Relaxed point defects in Ag2CdSiS4 (I-42m)

Each is one defect in a periodic cell, named by the atoms that it adds and removes. Nearby atoms may have rearranged, and its site needn't be the most stable one. Unless it was free, the lattice is the bulk crystal's, which may come from another functional.

Ru in place of one Ag atom (Ag11Cd6RuS24Si6, charge -3), loosely relaxed in r2SCAN:
48
Lattice="2.7742 -8.3226 -5.7882 -2.7742 8.3226 -5.7882 11.0968 0 0" pbc="T T T"
Cd 0.595 0.445 -10.638
S 1.817 -1.906 -10.16
S 7.183 -1.596 -10.247
S 9.437 1.847 -9.94
Ag 5.281 -2.708 -8.79
Ag 8.437 -0.053 -8.671
Ag 2.737 0.469 -8.706
Ru 0.581 2.417 -8.7
Ag 11.054 -2.821 -8.614
Ag 5.424 2.697 -8.615
S -0.849 4.025 -7.271
S 4.699 4.832 -7.35
S 6.639 -4.258 -7.201
S 12.343 -4.418 -7.05
S 4.224 -1.101 -7.134
S 6.74 1.192 -7.092
Cd 2.677 3.042 -7.057
S 9.645 -1.451 -6.954
S 0.903 0.94 -6.849
S 7.203 7.028 -6.607
Si 5.526 -5.567 -5.942
Cd 8.46 2.772 -5.891
Cd 2.687 -2.708 -5.774
Si 5.445 0.088 -5.789
Si 0.132 5.323 -5.806
Si 5.792 5.696 -5.755
Si 10.813 -0.197 -5.652
Si 11.093 -5.464 -5.636
Cd 8.023 -2.852 -5.599
S 6.929 -6.685 -4.769
S 4.174 1.402 -4.748
S 1.512 4.096 -4.745
S 4.195 -4.503 -4.584
S 6.798 4.26 -4.518
S 9.808 -4.239 -4.407
S 1.012 -1.352 -4.354
S 6.574 -1.101 -4.392
S 9.628 1.046 -4.337
Ag 2.782 0.065 -3.126
Ag 0.117 2.691 -3.104
Ag 5.22 -2.868 -3.015
Ag 5.448 2.645 -2.919
Ag 11.101 -2.904 -2.483
Ag 8.448 -0.253 -2.521
S 3.923 -1.568 -1.312
S 1.571 1.471 -1.346
S 7.151 1.645 -1.23
Cd 5.659 -0.119 -0.108

Ru in place of one Ag atom (Ag11Cd6RuS24Si6, charge -2, atomic moments summing to 0.9 μB), relaxed in r2SCAN:
48
Lattice="2.7742 -8.3226 -5.7882 -2.7742 8.3226 -5.7882 11.0968 0 0" pbc="T T T"
Cd 0.496 0.563 -10.678
S 4.045 1.564 -10.395
S 7.149 -1.638 -10.275
S 1.653 -1.77 -10.221
S 9.411 1.815 -9.953
Ag 11.122 -2.946 -8.651
Ag 5.405 -2.755 -8.712
Ag 8.36 -0.094 -8.694
Ag 5.549 2.688 -8.68
Ag 2.662 0.318 -8.648
Ru 0.635 2.454 -8.591
S 4.655 4.676 -7.325
S -0.915 4.105 -7.246
S 6.713 -4.337 -7.149
S 9.749 -1.448 -7.062
S 4.26 -1.161 -7.11
S 6.747 1.155 -7.104
S 12.368 -4.468 -7.047
S 1.048 1.009 -6.838
Cd 2.535 3.274 -6.835
S 7.102 6.993 -6.705
Si 5.537 -5.566 -5.872
Cd 8.42 2.757 -5.929
Cd 2.741 -2.776 -5.776
Si 5.454 0.065 -5.78
Si 0.038 5.445 -5.809
Si 5.753 5.653 -5.79
Cd 2.844 8.241 -5.826
Si 11.079 -5.507 -5.67
Cd 8.107 -2.803 -5.672
Si 10.91 -0.249 -5.727
S 4.175 1.357 -4.724
S 1.352 4.227 -4.645
S 4.269 -4.448 -4.509
S 9.829 -4.243 -4.458
S 9.725 1.041 -4.472
S 6.802 4.243 -4.547
S 1.062 -1.389 -4.403
S 6.654 -1.102 -4.426
Ag 2.755 0.053 -3.097
Ag 0.059 2.652 -3.07
Ag 5.335 -2.725 -2.978
Ag 5.483 2.627 -2.968
Ag 8.462 -0.158 -2.627
Ag 11.056 -2.888 -2.547
S 3.907 -1.52 -1.301
S 1.561 1.497 -1.3
S 7.128 1.602 -1.239

Ru in place of one Ag atom (Ag11Cd6RuS24Si6, atomic moments summing to 2.5 μB), relaxed in r2SCAN:
48
Lattice="2.7742 -8.3226 -5.7882 -2.7742 8.3226 -5.7882 11.0968 0 0" pbc="T T T"
Cd 5.554 -0.013 -11.566
Cd 11.088 0.011 -11.533
S 1.567 -1.623 -10.322
S 7.125 -1.585 -10.278
S 3.972 1.537 -10.264
S 9.577 1.623 -10.198
Ag 5.541 -2.787 -8.681
Ag 11.107 -2.798 -8.687
Ag 2.748 -0.048 -8.676
Ag 8.338 -0.005 -8.709
Ru 0.003 2.766 -8.686
Ag 5.547 2.774 -8.697
S 1.153 1.237 -7.179
S -1.144 4.3 -7.181
S 12.323 -4.34 -7.063
S 4.334 -1.225 -7.063
S 9.887 -1.223 -7.097
S 6.745 1.188 -7.102
S 4.354 4.358 -7.1
S 6.727 -4.34 -7.033
Cd 2.777 2.75 -5.852
Cd 8.328 2.789 -5.853
Si 5.534 -5.579 -5.757
Si 11.117 -5.526 -5.756
Cd 8.324 -2.769 -5.774
Si 5.545 0.002 -5.79
Si 11.077 0.015 -5.821
Si 0.028 5.524 -5.823
Si 5.559 5.542 -5.791
Cd 2.789 -2.791 -5.738
S 9.905 -4.319 -4.473
S 1.212 -1.157 -4.527
S 6.753 -1.192 -4.489
S 4.344 1.222 -4.506
S 9.876 1.22 -4.526
S 1.23 4.322 -4.526
S 6.762 4.322 -4.51
S 4.297 -4.409 -4.408
Ag 5.541 -2.778 -2.93
Ag 11.128 -2.736 -2.881
Ag 2.775 0.018 -2.896
Ag 8.332 0.018 -2.891
Ag 0 2.775 -2.91
Ag 5.546 2.783 -2.858
S 3.993 -1.563 -1.311
S 9.54 -1.554 -1.28
S 1.553 1.563 -1.28
S 7.142 1.569 -1.249

Ru in place of one Ag atom (Ag11Cd6RuS24Si6, charge +2, atomic moments summing to 0.8 μB), relaxed in r2SCAN:
48
Lattice="2.7742 -8.3226 -5.7882 -2.7742 8.3226 -5.7882 11.0968 0 0" pbc="T T T"
Cd 5.556 -0.009 -11.542
S 1.607 -1.685 -10.327
S 7.145 -1.571 -10.274
S 3.945 1.527 -10.235
S 9.685 1.684 -10.157
Ag 8.392 0.009 -8.778
Ag 5.565 -2.801 -8.675
Ag 11.088 -2.778 -8.691
Ru 0.004 2.773 -8.678
Ag 5.551 2.773 -8.699
Ag 2.726 -0.015 -8.631
S 1.102 1.325 -7.217
S -1.099 4.221 -7.22
S 12.346 -4.313 -7.084
S 4.314 -1.228 -7.085
S 9.866 -1.207 -7.11
S 6.733 1.146 -7.144
S 4.369 4.398 -7.144
S 6.684 -4.354 -6.985
Si 5.511 -5.653 -5.768
Si 11.14 -5.452 -5.768
Cd 8.321 -2.773 -5.756
Cd 2.727 -2.712 -5.775
Si 5.537 -0.004 -5.8
Si 10.991 0.042 -5.811
Cd 8.217 2.746 -5.832
Cd 2.886 2.798 -5.83
Si 0.11 5.501 -5.81
Si 5.565 5.546 -5.798
Cd -2.722 8.256 -5.772
S 6.73 -1.212 -4.488
S 1.174 -1.093 -4.54
S 4.359 1.22 -4.496
S 9.833 1.263 -4.523
S 1.27 4.28 -4.524
S 6.747 4.323 -4.496
S 4.191 -4.462 -4.372
S 9.932 -4.307 -4.447
Ag 5.48 -2.788 -2.989
Ag 2.79 0 -2.905
Ag 8.314 0.014 -2.892
Ag 0.002 2.772 -2.911
Ag 11.147 -2.757 -2.846
Ag 5.555 2.77 -2.802
S 4.01 -1.572 -1.321
S 9.562 -1.551 -1.294
S 1.529 1.532 -1.296
S 7.195 1.57 -1.197

Ti in place of one Ag atom (Ag11Cd6S24Si6Ti, charge +3), loosely relaxed in r2SCAN:
48
Lattice="2.7742 -8.3226 -5.7882 -2.7742 8.3226 -5.7882 11.0968 0 0" pbc="T T T"
Cd 5.614 -0.005 -11.55
S 1.624 -1.691 -10.274
S 7.181 -1.557 -10.269
S 3.989 1.528 -10.249
S 9.658 1.705 -10.148
Ag 8.461 -0.009 -8.751
Ag 5.563 -2.776 -8.714
Ag 11.111 -2.843 -8.667
Ti 0.003 2.771 -8.667
Ag 5.549 2.773 -8.666
Ag 2.755 0.042 -8.642
S 6.719 1.101 -7.169
S 1.078 1.303 -7.211
S -1.072 4.241 -7.212
S 4.381 4.445 -7.17
S 4.292 -1.251 -7.096
S 9.879 -1.256 -7.094
S 6.681 -4.359 -7.024
S 12.37 -4.345 -7.05
Si 5.568 -5.662 -5.783
Si 11.082 -5.443 -5.783
Cd 8.264 -2.776 -5.761
Cd 2.674 -2.662 -5.785
Si 5.512 -0.028 -5.81
Si 10.967 -0.008 -5.782
Cd 8.145 2.684 -5.811
Cd 2.96 2.859 -5.812
Si 0.137 5.55 -5.78
Si 5.59 5.57 -5.81
Cd -2.666 8.204 -5.787
S 9.889 -4.309 -4.461
S 6.696 -1.223 -4.482
S 1.159 -1.087 -4.488
S 4.341 1.21 -4.511
S 9.834 1.271 -4.539
S 1.27 4.271 -4.538
S 6.761 4.332 -4.51
S 4.218 -4.487 -4.358
Ag 5.41 -2.766 -2.964
Ag 11.125 -2.818 -2.857
Ag 8.317 -0.007 -2.928
Ag 2.766 0.064 -2.878
Ag -0.002 2.774 -2.931
Ag 5.548 2.773 -2.842
S 3.996 -1.523 -1.304
S 9.585 -1.532 -1.308
S 1.504 1.567 -1.264
S 7.195 1.579 -1.241

Ti in place of one Ag atom (Ag11Cd6S24Si6Ti, charge +1, atomic moments summing to 1.6 μB), relaxed in r2SCAN:
48
Lattice="2.7742 -8.3226 -5.7882 -2.7742 8.3226 -5.7882 11.0968 0 0" pbc="T T T"
Cd 5.569 -0.005 -11.559
S 1.586 -1.619 -10.282
S 7.144 -1.565 -10.28
S 3.973 1.556 -10.274
S 9.582 1.603 -10.25
Ag 5.563 -2.762 -8.688
Ag 11.093 -2.798 -8.684
Ag 2.761 0.016 -8.672
Ag 8.383 -0.009 -8.708
Ti 0.003 2.772 -8.676
Ag 5.549 2.772 -8.682
S 6.727 -4.344 -7.058
S 12.326 -4.339 -7.081
S 4.327 -1.216 -7.087
S 9.888 -1.224 -7.08
S 1.171 1.236 -7.115
S 6.747 1.167 -7.118
S -1.166 4.307 -7.116
S 4.356 4.377 -7.116
Si 5.549 -5.591 -5.797
Si 11.101 -5.511 -5.796
Cd 8.308 -2.777 -5.771
Cd 2.747 -2.732 -5.792
Si 5.542 -0.008 -5.798
Si 11.048 -0.002 -5.778
Cd 2.842 2.789 -5.804
Cd 8.26 2.754 -5.804
Si 0.054 5.544 -5.778
Si 5.561 5.552 -5.797
Cd -2.742 8.275 -5.793
S 4.294 -4.383 -4.462
S 9.903 -4.336 -4.484
S 1.194 -1.159 -4.493
S 6.733 -1.214 -4.494
S 4.352 1.208 -4.502
S 9.859 1.222 -4.507
S 1.243 4.32 -4.507
S 6.752 4.335 -4.501
Ag 5.497 -2.772 -2.923
Ag 11.116 -2.794 -2.884
Ag 2.789 0.018 -2.897
Ag 8.312 -0.016 -2.899
Ag 0.001 2.772 -2.92
Ag 5.549 2.773 -2.87
S 3.991 -1.559 -1.292
S 9.549 -1.564 -1.3
S 1.55 1.559 -1.295
S 7.147 1.566 -1.269

Ti in place of one Ag atom (Ag11Cd6S24Si6Ti, charge -1), loosely relaxed in r2SCAN:
48
Lattice="2.7742 -8.3226 -5.7882 -2.7742 8.3226 -5.7882 11.0968 0 0" pbc="T T T"
S 9.527 1.37 -10.439
S 7.269 -1.496 -10.304
S 4.139 1.578 -10.323
S 1.738 -1.427 -9.826
Ti -0.028 2.506 -9.035
Ag 10.933 -2.707 -8.731
Ag 5.743 -2.46 -8.584
Ag 8.233 0.206 -8.545
Ag 2.9 0.457 -8.456
Ag 5.669 2.643 -8.488
S -1.326 4.053 -8.227
S 12.258 -4.354 -7.176
S 6.762 -4.367 -7.14
S 1.044 1.473 -7.103
S 4.33 4.389 -7.095
S 9.829 -1.175 -7.044
S 4.3 -1.146 -7.007
S 6.842 1.27 -6.768
S 1.034 6.501 -6.813
Si 5.65 -5.644 -5.851
Si 11.069 -5.591 -5.904
Cd 2.735 8.153 -5.866
Cd 2.699 -2.803 -5.817
Cd 8.252 -2.757 -5.752
Si 11.019 0.076 -5.795
Cd 9.079 3.518 -5.813
Si 5.605 5.521 -5.796
Si 5.542 0.017 -5.694
Cd 2.767 2.876 -5.65
Cd -2.558 8.08 -5.663
Si -0.155 5.346 -5.299
S 4.273 -4.537 -4.558
S 9.751 -4.499 -4.63
S 1.195 -1.106 -4.564
S 6.828 4.268 -4.593
S 9.823 1.287 -4.532
S 6.615 -1.325 -4.378
S 4.264 1.164 -4.411
S 1.379 4.372 -4.105
Ag 10.749 -2.647 -3.222
Ag 8.389 -0.134 -2.977
Ag 5.626 2.739 -2.939
Ag 5.207 -2.841 -2.842
Ag 2.948 -0.298 -2.808
Ag 0.074 2.611 -2.822
S 7.133 1.445 -1.367
S 9.65 -1.601 -1.275
S 1.667 1.398 -1.27

Ti in place of one Ag atom (Ag11Cd6S24Si6Ti, atomic moments summing to 2.1 μB), relaxed in r2SCAN:
48
Lattice="2.7742 -8.3226 -5.7882 -2.7742 8.3226 -5.7882 11.0968 0 0" pbc="T T T"
Cd 5.586 -0.002 -11.569
Cd 0.029 -0.038 -11.548
S 1.578 -1.602 -10.261
S 7.159 -1.561 -10.279
S 3.971 1.541 -10.279
S 9.531 1.573 -10.268
Ti -0.002 2.768 -8.77
Ag 5.574 -2.752 -8.683
Ag 11.092 -2.812 -8.686
Ag 5.549 2.773 -8.701
Ag 2.721 0.036 -8.634
Ag 8.399 -0.028 -8.648
S 6.736 -4.365 -7.081
S 12.335 -4.342 -7.077
S 4.318 -1.214 -7.087
S 9.911 -1.248 -7.058
S 6.738 1.173 -7.114
S 1.132 1.309 -7.131
S -1.126 4.237 -7.134
S 4.365 4.371 -7.112
Si 5.557 -5.592 -5.8
Si 11.091 -5.51 -5.8
Cd 8.29 -2.778 -5.781
Cd 2.753 -2.742 -5.761
Si 5.536 -0.009 -5.799
Si 11.08 0.005 -5.78
Cd 8.308 2.745 -5.825
Cd 2.796 2.799 -5.822
Si 0.023 5.538 -5.779
Si 5.569 5.553 -5.798
S 4.341 -4.356 -4.476
S 9.904 -4.321 -4.491
S 1.203 -1.177 -4.473
S 6.718 -1.218 -4.491
S 4.34 1.214 -4.522
S 9.857 1.198 -4.495
S 1.246 4.344 -4.494
S 6.765 4.328 -4.522
Ag 5.481 -2.755 -2.861
Ag 2.79 0.031 -2.898
Ag 8.303 -0.026 -2.895
Ag 0 2.773 -2.939
Ag 5.549 2.773 -2.901
Ag 11.152 -2.813 -2.847
S 9.559 -1.564 -1.299
S 3.969 -1.534 -1.27
S 1.542 1.562 -1.291
S 7.138 1.586 -1.294

Ti in place of one Ag atom (Ag11Cd6S24Si6Ti, charge -3), relaxed in r2SCAN:
48
Lattice="2.7742 -8.3226 -5.7882 -2.7742 8.3226 -5.7882 11.0968 0 0" pbc="T T T"
Cd 0.882 0.099 -10.381
S 7.253 -1.452 -10.223
S 9.581 1.79 -10.178
Ag 5.323 -2.588 -8.828
Ag 8.544 0.148 -8.655
Ag 10.813 -3.02 -8.596
Ag 2.919 0.95 -8.642
Ti 0.406 2.344 -8.627
Ag 5.194 2.747 -8.43
S 4.751 5.165 -7.447
S 6.615 -4.262 -7.337
S 4.138 -1.046 -7.236
Cd 2.712 3.357 -7.196
S -0.911 3.941 -7.224
S 12.254 -4.425 -7.064
S 6.703 1.181 -7.137
S 9.608 -1.433 -6.98
S 0.964 0.945 -6.722
S 7.443 6.966 -6.435
Si 5.519 -5.616 -6.104
Cd 2.654 -2.705 -5.933
Si 5.415 0.026 -5.841
Cd 8.316 2.774 -5.841
Si 0.166 5.216 -5.77
Si 5.812 5.791 -5.751
Si 11.024 -5.413 -5.631
Cd 7.99 -2.914 -5.633
Si 10.776 -0.255 -5.636
S 7.002 -6.623 -4.983
S 1.742 4.128 -4.844
S 4.208 -4.506 -4.733
S 4.198 1.342 -4.745
S 6.528 -1.169 -4.478
S 6.614 4.202 -4.543
S 0.982 -1.429 -4.378
S 9.72 -4.289 -4.349
S 9.595 1.013 -4.35
S -0.922 5.994 -4.193
Ag 0.505 2.398 -3.532
Ag 2.635 0.172 -3.211
Ag 4.911 -2.654 -3.141
Ag 5.426 2.478 -2.866
Ag 11.029 -2.943 -2.502
Ag 8.967 0.128 -2.119
S 1.445 1.429 -1.366
S 3.729 -1.544 -1.268
S 7.158 1.599 -1.211
Cd 5.621 -0.234 -0.18

Au in place of one Ag atom (Ag11AuCd6S24Si6, charge +4), loosely relaxed in r2SCAN:
48
Lattice="2.7742 -8.3226 -5.7882 -2.7742 8.3226 -5.7882 11.0968 0 0" pbc="T T T"
Cd 5.537 0.006 -11.5
S 1.588 -1.652 -10.301
S 7.123 -1.615 -10.294
S 3.946 1.6 -10.254
S 9.562 1.586 -10.284
Ag 11.033 -2.835 -8.762
Ag 2.788 -0.003 -8.751
Ag 8.229 0.01 -8.792
Au 0.138 2.773 -8.802
Ag 5.473 -2.749 -8.672
Ag 5.644 2.725 -8.691
S 0.683 0.783 -7.467
S 10.309 -0.758 -7.423
S 4.445 4.418 -7.205
S 6.638 -4.432 -7.149
S 12.234 -4.256 -7.075
S 4.307 -1.17 -7.115
S 6.794 1.176 -7.105
S -1.059 4.224 -7.122
Si 5.464 -5.633 -5.812
Si 11.084 -5.495 -5.766
Cd 2.76 -2.732 -5.835
Si 5.553 -0.001 -5.814
Cd 8.316 2.789 -5.843
Si 0.082 5.492 -5.789
Si 5.608 5.597 -5.842
Cd -2.748 8.272 -5.791
Si 11.055 0.015 -5.504
Cd 3.215 3.144 -5.464
Cd 7.915 -3.183 -5.415
S 4.32 -4.31 -4.511
S 6.808 -1.147 -4.503
S 4.319 1.142 -4.485
S 1.208 4.238 -4.471
S 6.733 4.317 -4.535
S 9.946 -4.259 -4.441
S 1.224 -1.205 -4.417
S 9.83 1.257 -4.403
Ag 5.542 -2.719 -2.921
Ag 5.571 2.743 -2.882
Ag 2.825 -0.047 -2.782
Ag 8.256 0.058 -2.761
Ag -0.072 2.843 -2.769
Ag 11.215 -2.843 -2.736
S 9.58 -1.538 -1.352
S 4.051 -1.594 -1.258
S 1.504 1.517 -1.327
S 7.07 1.608 -1.219

Au in place of one Ag atom (Ag11AuCd6S24Si6, charge +1, atomic moments summing to 0.8 μB), relaxed in r2SCAN:
48
Lattice="2.7742 -8.3226 -5.7882 -2.7742 8.3226 -5.7882 11.0968 0 0" pbc="T T T"
Cd 5.599 -0.029 -11.489
Cd 11.064 0.017 -11.483
S 1.581 -1.6 -10.261
S 7.173 -1.608 -10.226
S 3.952 1.507 -10.25
S 9.651 1.729 -10.166
Ag 8.461 0.026 -8.772
Au 0.114 3.639 -8.8
Ag 5.58 -2.825 -8.658
Ag 11.074 -2.754 -8.673
Ag 5.56 2.717 -8.681
Ag 2.634 0.036 -8.615
S 6.806 -4.44 -7.111
S 12.288 -4.363 -7.099
S 4.327 -1.211 -7.137
S 9.858 -1.231 -7.051
S 6.772 1.119 -7.11
S 1.055 1.281 -7.12
S 4.362 4.309 -7.069
S -1.241 4.32 -7.022
Si 5.598 -5.666 -5.851
Cd 2.701 -2.729 -5.877
Cd 8.302 -2.816 -5.769
Si 5.538 -0.049 -5.809
Si 11.072 0.012 -5.797
Cd 2.754 2.701 -5.834
Si 0.032 5.544 -5.754
Si 5.573 5.512 -5.776
Si 11.13 -5.55 -5.747
Cd 8.277 2.65 -5.75
S 4.441 -4.262 -4.676
S 9.891 -4.358 -4.467
S 6.698 -1.27 -4.476
S 1.206 -1.182 -4.504
S 4.355 1.176 -4.513
S 1.245 4.329 -4.493
S 6.782 4.302 -4.483
S 9.881 1.172 -4.438
Ag 11.106 -2.751 -2.918
Ag 8.306 -0.093 -2.908
Ag 2.796 -0.029 -2.908
Ag 5.649 2.662 -2.896
Ag 0.016 2.787 -2.91
Ag 5.47 -2.844 -2.837
S 1.547 1.498 -1.305
S 9.559 -1.577 -1.247
S 3.996 -1.549 -1.25
S 7.183 1.502 -1.219

Au in place of one Ag atom (Ag11AuCd6S24Si6, charge +3, atomic moments summing to 0.8 μB), loosely relaxed in r2SCAN:
48
Lattice="2.7742 -8.3226 -5.7882 -2.7742 8.3226 -5.7882 11.0968 0 0" pbc="T T T"
Cd 5.535 0.01 -11.525
Cd 11.05 0.018 -11.472
S 1.565 -1.666 -10.316
S 7.125 -1.588 -10.29
S 3.958 1.606 -10.27
S 9.526 1.694 -10.205
Ag 11.014 -2.854 -8.751
Ag 2.9 -0.111 -8.807
Ag 8.219 0.043 -8.767
Ag 5.478 -2.756 -8.737
Au 0.561 2.558 -8.72
Ag 5.609 2.792 -8.741
S 10.277 -0.762 -7.361
S 0.812 0.677 -7.38
S 6.623 -4.417 -7.154
S -0.999 4.172 -7.17
S 4.42 4.447 -7.204
S 12.231 -4.252 -7.064
S 4.325 -1.231 -7.079
S 6.734 1.218 -7.123
Cd 8.311 2.822 -5.906
Si 5.47 -5.628 -5.816
Cd 2.707 -2.726 -5.789
Si 5.537 0.016 -5.828
Si 0.044 5.472 -5.814
Si 5.593 5.609 -5.838
Si 11.065 -5.474 -5.749
Cd 3.128 3.107 -5.553
Cd 7.932 -3.121 -5.476
Si 11.019 0.018 -5.456
S 6.727 4.316 -4.557
S 4.309 -4.319 -4.505
S 9.934 -4.18 -4.461
S 6.834 -1.09 -4.522
S 4.256 1.133 -4.517
S 1.176 4.22 -4.482
S 1.176 -1.193 -4.352
S 9.799 1.292 -4.398
Ag 5.573 -2.692 -2.995
Ag 5.512 2.75 -2.942
Ag 11.198 -2.881 -2.665
Ag 2.847 -0.059 -2.749
Ag 8.245 0.093 -2.728
Ag -0.054 2.833 -2.75
S 4.065 -1.627 -1.25
S 9.583 -1.506 -1.311
S 1.492 1.493 -1.283
S 7.036 1.662 -1.215

Au in place of one Ag atom (Ag31AuCd16S64Si16), relaxed in r2SCAN:
128
Lattice="11.0968 11.0968 0 -11.0968 11.0968 0 0 11.0968 11.5764" pbc="T T T"
Si -2.789 8.318 0.006
Cd -5.564 11.055 0.008
Cd 5.552 11.068 0.026
Si 8.342 13.846 0.014
Si -2.785 13.851 0.01
Si 2.767 13.852 0.005
Cd -5.577 16.607 0.002
Cd -0.014 16.623 0.016
Si -2.784 19.407 0.03
Si 2.755 19.413 0.01
Cd -0.041 22.199 0.084
S 1.767 4.168 1.118
S -1.582 7.119 1.301
S 3.98 7.115 1.291
S -3.983 9.517 1.31
S 1.574 9.521 1.291
S 7.15 9.537 1.339
S -7.132 12.625 1.302
S -1.568 12.658 1.302
S 3.973 12.65 1.299
S 9.64 12.813 1.344
S -3.981 15.066 1.302
S 1.579 15.068 1.302
S 7.11 15.057 1.284
S -1.575 18.196 1.315
S 3.976 18.207 1.288
S 1.581 20.626 1.318
Au 0.28 3.803 2.838
Ag -2.612 22.265 2.825
Ag 5.551 8.339 2.891
Ag -0.018 8.356 2.875
Ag -2.784 11.118 2.899
Ag 2.759 11.111 2.904
Ag -5.564 13.881 2.883
Ag -0.007 13.896 2.896
Ag 5.554 13.863 2.897
Ag 8.306 16.622 2.881
Ag -2.789 16.651 2.918
Ag 2.787 16.661 2.903
Ag -0.002 19.436 2.899
Ag 5.513 19.44 2.905
Ag -8.299 16.8 3.042
Ag 2.669 22.289 2.971
S 6.755 12.229 4.446
S -1.221 9.893 4.504
S 4.32 9.871 4.496
S -4.368 12.295 4.49
S 1.186 12.296 4.501
S -6.78 15.411 4.511
S -1.217 15.429 4.512
S 4.349 15.421 4.489
S 9.894 15.447 4.541
S -4.381 17.826 4.505
S 1.196 17.833 4.497
S 6.751 17.845 4.474
S -1.226 20.959 4.519
S 4.305 21.003 4.483
S 1.043 23.462 4.456
S 1.16 6.844 4.57
Cd 2.699 24.907 5.739
Si -0.014 11.095 5.798
Cd -2.795 13.855 5.795
Cd 2.774 13.854 5.788
Si -5.571 16.615 5.803
Si 0.001 16.629 5.798
Si 5.572 16.619 5.769
Cd -2.788 19.376 5.794
Cd 2.792 19.381 5.788
Cd 8.313 19.412 5.788
Si -5.549 22.163 5.773
Si 0.008 22.171 5.785
Si 5.524 22.187 5.782
Cd -2.765 24.826 5.773
Cd -8.308 19.442 5.861
Si 0.015 27.777 5.851
S 6.832 15.421 7.022
S 1.187 9.907 7.111
S -1.215 12.299 7.091
S 4.368 12.293 7.067
S -4.36 15.42 7.096
S 1.224 15.437 7.088
S -6.761 17.823 7.106
S -1.19 17.839 7.095
S 4.378 17.812 7.081
S 9.858 17.837 7.124
S -4.354 20.963 7.078
S 1.239 20.982 7.071
S 6.737 20.986 7.074
S -1.19 23.35 7.123
S 4.329 23.408 7.065
S 1.224 26.549 7.099
Ag -5.464 24.984 8.618
Ag 2.795 11.124 8.67
Ag 0.01 13.883 8.679
Ag -2.797 16.67 8.666
Ag 2.789 16.659 8.704
Ag -5.557 19.418 8.692
Ag 5.541 19.433 8.679
Ag 11.066 19.45 8.693
Ag 0.004 19.467 8.67
Ag -2.818 22.195 8.691
Ag 2.783 22.225 8.688
Ag 8.331 22.172 8.683
Ag 5.565 24.926 8.705
Ag 0.001 24.99 8.674
Ag -2.816 27.744 8.738
Ag 2.763 27.763 8.733
S 4.013 15.008 10.23
S 1.547 12.625 10.282
S -1.6 15.061 10.25
S -3.992 18.206 10.293
S 1.564 18.226 10.262
S 7.086 18.219 10.314
S -7.142 20.606 10.278
S -1.59 20.614 10.284
S 3.975 20.62 10.285
S 9.517 20.62 10.324
S -4.002 23.746 10.303
S 7.132 23.724 10.308
S 1.552 23.756 10.288
S 3.97 26.142 10.279
S -1.583 26.15 10.291
S 1.534 29.315 10.299
Cd -0.074 16.666 11.512
Si -8.281 24.891 11.521
Si 2.77 19.412 11.571
Cd -0.011 22.177 11.575
Cd 5.533 27.719 11.573

Pt in place of one Ag atom (Ag11Cd6PtS24Si6, charge +3), relaxed in r2SCAN:
48
Lattice="2.7742 -8.3226 -5.7882 -2.7742 8.3226 -5.7882 11.0968 0 0" pbc="T T T"
Cd 0.021 0.015 -11.5
Cd 5.592 -0.044 -11.525
S 1.612 -1.627 -10.307
S 7.163 -1.586 -10.253
S 3.985 1.53 -10.272
S 9.723 1.782 -10.081
Ag 8.42 0.032 -8.82
Ag 5.551 -2.825 -8.674
Ag 11.087 -2.751 -8.703
Ag 5.572 2.737 -8.652
Pt 0.152 3.131 -8.7
Ag 2.757 0.047 -8.605
S 1.094 1.386 -7.247
S 4.358 4.397 -7.157
S 6.795 -4.39 -7.103
S 12.315 -4.346 -7.124
S 4.326 -1.231 -7.126
S 9.857 -1.193 -7.126
S 6.756 1.102 -7.116
S -1.195 4.206 -7.115
Si 5.615 -5.703 -5.907
Cd 2.666 -2.694 -5.9
Si 10.993 0.081 -5.852
Si 5.538 -0.042 -5.78
Cd 8.188 2.702 -5.761
Cd 2.878 2.774 -5.83
Si 0.053 5.489 -5.784
Si 5.569 5.532 -5.804
Si 11.159 -5.449 -5.721
Cd 8.327 -2.758 -5.745
S 4.258 -4.487 -4.643
S 1.179 -1.094 -4.592
S 4.364 1.192 -4.488
S 9.826 1.227 -4.494
S 1.255 4.274 -4.521
S 6.74 4.325 -4.474
S 9.919 -4.298 -4.426
S 6.642 -1.315 -4.432
Ag 5.186 -2.978 -2.993
Ag 2.809 -0.113 -2.92
Ag 8.302 -0.074 -2.897
Ag 0.022 2.751 -2.912
Ag 11.203 -2.728 -2.843
Ag 5.668 2.673 -2.807
S 1.576 1.467 -1.365
S 4.019 -1.613 -1.299
S 9.593 -1.551 -1.274
S 7.246 1.522 -1.165

Pt in place of one Ag atom (Ag11Cd6PtS24Si6, charge +1), loosely relaxed in r2SCAN:
48
Lattice="2.7742 -8.3226 -5.7882 -2.7742 8.3226 -5.7882 11.0968 0 0" pbc="T T T"
Cd 5.68 -0.081 -11.448
Cd 0.013 0.046 -11.43
S 1.589 -1.673 -10.313
S 4.008 1.467 -10.251
S 7.238 -1.605 -10.137
S 9.781 1.93 -10.017
Ag 8.585 0.081 -8.788
Ag 5.563 -2.838 -8.654
Ag 11.016 -2.741 -8.682
Ag 2.633 -0.003 -8.625
Ag 5.499 2.75 -8.559
S -1.183 4.226 -7.174
S 6.875 -4.468 -7.135
S 12.281 -4.33 -7.095
S 4.324 -1.23 -7.108
S 6.765 1.061 -7.108
S 1.095 1.254 -7.085
S 4.3 4.444 -7.093
S 9.869 -1.218 -7.014
Si 5.705 -5.735 -5.901
Cd 2.576 -2.608 -5.883
Cd 2.809 2.718 -5.856
Si 5.529 -0.066 -5.775
Si 11.081 0.038 -5.752
Cd 8.301 2.649 -5.838
Si 0.027 5.444 -5.798
Si 5.577 5.512 -5.751
Si 11.156 -5.443 -5.67
Cd 8.301 -2.794 -5.743
S 4.349 -4.364 -4.874
S 4.402 1.214 -4.489
S 1.242 4.274 -4.499
S 6.807 4.263 -4.521
S 9.854 -4.338 -4.401
S 6.616 -1.355 -4.415
S 1.146 -1.161 -4.41
S 9.84 1.189 -4.434
Pt 2.845 -4.707 -3.276
Ag 4.957 -2.909 -3.074
Ag 8.291 -0.161 -2.947
Ag 2.872 -0.046 -2.921
Ag 0.014 2.749 -2.876
Ag 11.033 -2.737 -2.814
Ag 5.805 2.602 -2.823
S 4.034 -1.612 -1.251
S 1.591 1.462 -1.316
S 9.552 -1.508 -1.178
S 7.321 1.473 -1.094
